Relaxed surfaces of MnPt4 (I4/m)

Miller indices refer to the conventional cell with roughly a = 6.2 Å, c = 4.0 Å. A slab's termination, or an adsorbate's site, needn't be the most stable one. Unless it was free, the lattice is the bulk crystal's, which may come from another functional.

A (121) slab with S added as an adsorbate (8 Mn, 32 Pt and 1 S atoms, net moment 0.7 μB), relaxed in RPBE with the first 20 atoms held:
41
Lattice="7.4374 0 0 -3.2027 9.1768 0 0 0 21.1858" pbc="T T F"
Pt 4.278 0.591 5.902
Pt -0.512 1.479 5.925
Pt 2.133 2.458 5.888
Mn 4.79 3.355 5.911
Pt 0.071 4.277 5.94
Pt 2.677 5.18 5.902
Pt -2.114 6.068 5.925
Pt 0.532 7.046 5.888
Mn 3.189 7.943 5.911
Pt -1.531 8.866 5.94
Pt 5.86 0.292 8.223
Pt 1.08 1.234 8.231
Pt 3.709 2.109 8.171
Pt 6.357 3.072 8.194
Mn 1.603 3.959 8.183
Pt 4.259 4.881 8.223
Pt -0.521 5.822 8.231
Pt 2.108 6.697 8.171
Pt 4.755 7.66 8.194
Mn 0.002 8.548 8.183
Pt 3.166 3.688 10.449
Pt -1.091 7.342 10.443
Mn 7.43 0.014 10.512
Pt 2.69 0.909 10.492
Pt 5.32 1.865 10.518
Pt 0.496 2.71 10.497
Mn 5.827 4.609 10.49
Pt 1.073 5.489 10.478
Pt 3.709 6.483 10.531
Pt 1.573 8.279 10.462
Pt -0.049 4.331 12.74
Pt 0.476 7.073 12.742
Pt -1.638 8.888 12.741
Mn 4.186 0.656 12.785
Pt 2.135 2.528 12.758
Pt 4.754 3.427 12.764
Mn 2.645 5.195 12.775
Pt -2.119 6.114 12.784
Pt 3.143 7.853 12.848
Pt -0.481 1.622 12.883
S 5.837 0.295 14.399

A (121) slab (10 Mn and 40 Pt atoms), relaxed in r2SCAN:
50
Lattice="7.3454 0 0 -3.1593 9.0797 0 0 0 23.3859" pbc="T T F"
Pt 2.08 2.42 7.148
Mn 4.72 3.302 7.123
Pt 0.501 6.96 7.148
Mn 3.14 7.842 7.123
Pt 4.199 0.573 7.163
Pt 6.832 1.446 7.191
Pt 0.055 4.222 7.207
Pt 2.62 5.113 7.163
Pt 5.253 5.986 7.191
Pt -1.524 8.761 7.207
Pt 5.795 0.284 9.443
Pt 3.659 2.087 9.399
Pt 6.279 3.033 9.43
Mn 1.579 3.918 9.409
Pt 4.216 4.823 9.443
Pt 2.08 6.627 9.399
Pt 4.699 7.573 9.43
Mn -0.001 8.458 9.409
Pt 1.072 1.218 9.48
Pt -0.507 5.758 9.48
Mn 0 0 11.693
Pt 2.644 0.893 11.729
Pt 5.246 1.845 11.687
Pt 0.52 2.695 11.699
Pt 3.122 3.647 11.657
Mn -1.58 4.54 11.693
Pt 1.064 5.433 11.729
Pt 3.667 6.385 11.687
Pt -1.06 7.235 11.699
Pt 1.542 8.187 11.657
Pt 4.694 3.322 13.906
Pt -0.03 4.256 13.943
Pt 3.114 7.862 13.906
Pt -1.609 8.796 13.943
Mn 4.187 0.622 13.977
Pt -0.513 1.507 13.956
Pt 2.107 2.452 13.987
Mn 2.607 5.162 13.977
Pt -2.093 6.047 13.956
Pt 0.527 6.992 13.987
Pt 5.711 0.318 16.179
Pt 3.686 2.12 16.238
Pt -1.067 3.094 16.195
Pt 1.567 3.967 16.223
Pt 4.131 4.858 16.179
Pt 2.106 6.659 16.238
Pt -2.646 7.634 16.195
Pt -0.013 8.507 16.223
Mn 1.046 1.238 16.263
Mn -0.534 5.778 16.263

A (101) slab (8 Mn and 32 Pt atoms, net moment 0.4 μB), relaxed in r2SCAN with the first 16 atoms held:
40
Lattice="4.8052 0 0 1.5938 9.4806 0 0 0 26.8893" pbc="T T F"
Pt 1.576 2.183 11.122
Pt 2.373 6.924 11.122
Pt 3.98 0.922 11.769
Pt 4.777 5.662 11.769
Pt 2.407 4.485 12.466
Pt 3.204 9.226 12.466
Pt 4.811 3.224 13.113
Pt 5.608 7.964 13.113
Mn 2.391 2.025 13.776
Mn 3.187 6.765 13.776
Pt 4.775 0.825 14.44
Pt 5.572 5.566 14.44
Pt 3.171 4.304 15.087
Pt 3.968 9.045 15.087
Pt 0.801 3.128 15.784
Pt 1.598 7.868 15.784
Mn 5.566 4.671 7.298
Mn 6.37 9.408 7.31
Pt 3.17 3.483 7.92
Pt 3.97 8.219 7.922
Pt 0.742 2.248 8.349
Pt 1.544 6.985 8.351
Pt 3.149 1.066 9.048
Pt 3.95 5.804 9.056
Pt 1.571 4.601 9.801
Pt 2.377 9.346 9.81
Mn 3.993 3.357 10.463
Mn 4.793 8.098 10.457
Pt 3.989 6.699 16.442
Pt 3.218 1.838 16.494
Mn 0.866 0.655 17.005
Mn 1.575 5.415 17.058
Pt 3.981 4.197 17.569
Pt 4.782 8.964 18.023
Pt 2.42 7.678 18.57
Pt 4.852 6.354 19.072
Pt 2.663 2.203 19.191
Pt 0.244 0.895 19.348
Pt 2.428 5.063 19.49
Pt 5.149 3.468 19.68

A (231) slab (14 Mn and 56 Pt atoms), relaxed in r2SCAN with the first 26 atoms held:
70
Lattice="9.6137 0 0 4.0191 9.9765 0 0 0 25.0085" pbc="T T F"
Pt 5.588 5.107 10.596
Pt 10.395 5.107 10.596
Pt 3.189 3.737 10.943
Pt 7.996 3.737 10.943
Pt 5.625 2.389 11.217
Pt 10.432 2.389 11.217
Pt 3.226 1.019 11.564
Pt 8.033 1.019 11.564
Mn 4.816 9.661 11.868
Mn 9.623 9.661 11.868
Pt 7.193 8.328 12.172
Pt 12 8.328 12.172
Pt 4.794 6.957 12.52
Pt 9.601 6.957 12.52
Pt 2.423 5.609 12.793
Pt 7.23 5.609 12.793
Pt 4.831 4.239 13.14
Pt 9.638 4.239 13.14
Mn 2.402 2.905 13.444
Mn 7.209 2.905 13.444
Pt 4.779 1.572 13.748
Pt 9.586 1.572 13.748
Pt 2.381 0.201 14.096
Pt 7.187 0.201 14.096
Pt 4.028 8.83 14.369
Pt 8.835 8.83 14.369
Mn 3.974 9.859 7.296
Mn 8.781 9.859 7.296
Pt 6.372 8.539 7.574
Pt 11.178 8.539 7.574
Pt 3.981 7.194 7.844
Pt 8.788 7.194 7.844
Pt 6.414 5.867 8.082
Pt 11.221 5.867 8.082
Pt 3.991 4.571 8.394
Pt 8.798 4.571 8.394
Mn 1.612 3.238 8.656
Mn 6.418 3.238 8.656
Pt 4.015 1.923 8.944
Pt 8.822 1.923 8.944
Pt 1.621 0.607 9.231
Pt 6.428 0.607 9.231
Pt 8.016 9.211 9.681
Pt 12.823 9.211 9.681
Pt 5.581 7.811 10.053
Pt 10.388 7.811 10.053
Mn 3.182 6.443 10.276
Mn 7.989 6.443 10.276
Pt 6.443 7.47 14.711
Pt 11.249 7.47 14.711
Mn 4.053 6.119 15.008
Mn 8.86 6.119 15.008
Pt 6.45 4.759 15.226
Pt 11.257 4.759 15.226
Pt 3.951 3.284 15.779
Pt 8.758 3.284 15.779
Pt 1.597 2.026 16.04
Pt 6.404 2.026 16.04
Pt 4.041 0.636 16.283
Pt 8.848 0.636 16.283
Mn 5.634 9.357 16.659
Mn 10.441 9.357 16.659
Pt 3.242 7.993 16.904
Pt 8.049 7.993 16.904
Pt 5.624 6.752 17.224
Pt 10.431 6.752 17.224
Pt 3.261 5.372 17.401
Pt 8.068 5.372 17.401
Pt 5.694 4.112 17.646
Pt 10.501 4.112 17.646
